Relaxed crystal structures

PbTaSe2 (P-6m2), relaxed in PBE:
{"group": "P-6m2", "cell": {"a": 3.481, "c": 9.504}, "sites": [["Pb", "1a", 0, 0, 0], ["Ta", "1d", "1/3", "2/3", 0.5], ["Se", "2g", 0, 0, 0.3254]]}

PbTaS2 (P-6m2), relaxed in PBE:
{"group": "P-6m2", "cell": {"a": 3.379, "c": 9.019}, "sites": [["Pb", "1a", 0, 0, 0], ["Ta", "1d", "1/3", "2/3", 0.5], ["S", "2g", 0, 0, 0.329]]}

HgTaS2 (P-6m2), relaxed in PBE:
{"group": "P-6m2", "cell": {"a": 3.332, "c": 9.939}, "sites": [["Hg", "1a", 0, 0, 0], ["Ta", "1d", "1/3", "2/3", 0.5], ["S", "2g", 0, 0, 0.3429]]}

HgNbS2 (P-6m2), relaxed in PBE:
{"group": "P-6m2", "cell": {"a": 3.338, "c": 9.512}, "sites": [["Hg", "1a", 0, 0, 0], ["Nb", "1d", "1/3", "2/3", 0.5], ["S", "2g", 0, 0, 0.336]]}

AuNbS2 (P-6m2), relaxed in PBE:
{"group": "P-6m2", "cell": {"a": 3.356, "c": 7.774}, "sites": [["Au", "1a", 0, 0, 0], ["Nb", "1d", "1/3", "2/3", 0.5], ["S", "2g", 0, 0, 0.3013]]}

AuMoS2 (P-6m2), relaxed in PBE:
{"group": "P-6m2", "cell": {"a": 3.18, "c": 8.061}, "sites": [["Au", "1a", 0, 0, 0], ["Mo", "1d", "1/3", "2/3", 0.5], ["S", "2g", 0, 0, 0.3047]]}

AuVS2 (P-6m2), relaxed in PBE:
{"group": "P-6m2", "cell": {"a": 3.222, "c": 7.574}, "sites": [["Au", "1a", 0, 0, 0], ["V", "1d", "1/3", "2/3", 0.5], ["S", "2g", 0, 0, 0.3111]]}

PtNbS2 (P-6m2), relaxed in PBE:
{"group": "P-6m2", "cell": {"a": 3.233, "c": 7.771}, "sites": [["Pt", "1a", 0, 0, 0], ["Nb", "1d", "1/3", "2/3", 0.5], ["S", "2g", 0, 0, 0.294]]}

InNbS2 (P-6m2), relaxed in PBE:
{"group": "P-6m2", "cell": {"a": 3.339, "c": 8.86}, "sites": [["In", "1a", 0, 0, 0], ["Nb", "1d", "1/3", "2/3", 0.5], ["S", "2g", 0, 0, 0.3239]]}

AuTiS2 (P-6m2), relaxed in PBE:
{"group": "P-6m2", "cell": {"a": 3.42, "c": 7.57}, "sites": [["Au", "1a", 0, 0, 0], ["Ti", "1d", "1/3", "2/3", 0.5], ["S", "2g", 0, 0, 0.3079]]}

AuTaS2 (P-6m2), relaxed in PBE:
{"group": "P-6m2", "cell": {"a": 3.336, "c": 7.806}, "sites": [["Au", "1a", 0, 0, 0], ["Ta", "1d", "1/3", "2/3", 0.5], ["S", "2g", 0, 0, 0.3014]]}
